Relaxed structures from a DFT study of a free-standing 1.18 nm diameter [111] nanowire of Mo (Im-3m); 19 atoms per repeat

They can include metastable forms, forms that only their symmetry keeps from distorting, and reference structures, such as a clean host or a free molecule. Many lattices were held, and may come from another functional.

A wire (19 Mo atoms), relaxed in PBEsol:
19
Lattice="2.7315 0 0 0 21.3 0 0 -10.65 18.4463" pbc="T F F"
Mo 0 5.325 4.886
Mo 1.804 2.884 4.995
Mo 0.927 7.766 4.995
Mo 0.902 4.045 7.006
Mo 1.83 6.605 7.006
Mo 0 1.569 7.054
Mo 0 9.081 7.054
Mo 0.927 0.442 9.223
Mo 1.83 2.765 9.223
Mo 0 5.325 9.223
Mo 0.902 7.885 9.223
Mo 1.804 10.207 9.223
Mo 0 1.569 11.392
Mo 0.902 4.045 11.44
Mo 1.83 6.605 11.44
Mo 0 9.081 11.392
Mo 1.804 2.884 13.452
Mo 0.927 7.766 13.452
Mo 0 5.325 13.561

A wire (19 Mo atoms), relaxed in r2SCAN:
19
Lattice="2.7315 0 0 0 21.3 0 0 -10.65 18.4463" pbc="T F F"
Mo 0 5.325 4.843
Mo 1.806 2.856 4.947
Mo 0.926 7.794 4.947
Mo 0 1.532 7.033
Mo 0.901 4.03 6.979
Mo 1.831 6.62 6.979
Mo 0 9.118 7.033
Mo 0.926 0.387 9.223
Mo 1.831 2.734 9.223
Mo 0 5.325 9.223
Mo 0.901 7.916 9.223
Mo 1.806 10.263 9.223
Mo 0 1.532 11.413
Mo 0 9.118 11.413
Mo 0.901 4.03 11.467
Mo 1.831 6.62 11.467
Mo 1.806 2.856 13.499
Mo 0.926 7.794 13.499
Mo 0 5.325 13.603
